Relaxed surfaces of NdSI (R-3m)

Miller indices refer to the conventional cell with roughly a = 4.6 Å, c = 32.9 Å. A slab's termination, or an adsorbate's site, needn't be the most stable one. Unless it was free, the lattice is the bulk crystal's, which may come from another functional.

A (0001) slab (2 I, 2 Nd and 2 S atoms), relaxed in r2SCAN+rVV10:
6
Lattice="4.624 0 0 -2.312 4.0045 0 0 0 23.1479" pbc="T T F"
I 0 0 7.76
Nd 0 2.67 9.763
S 2.312 1.335 10.53
S 0 2.67 12.618
Nd 2.312 1.335 13.385
I 0 0 15.388
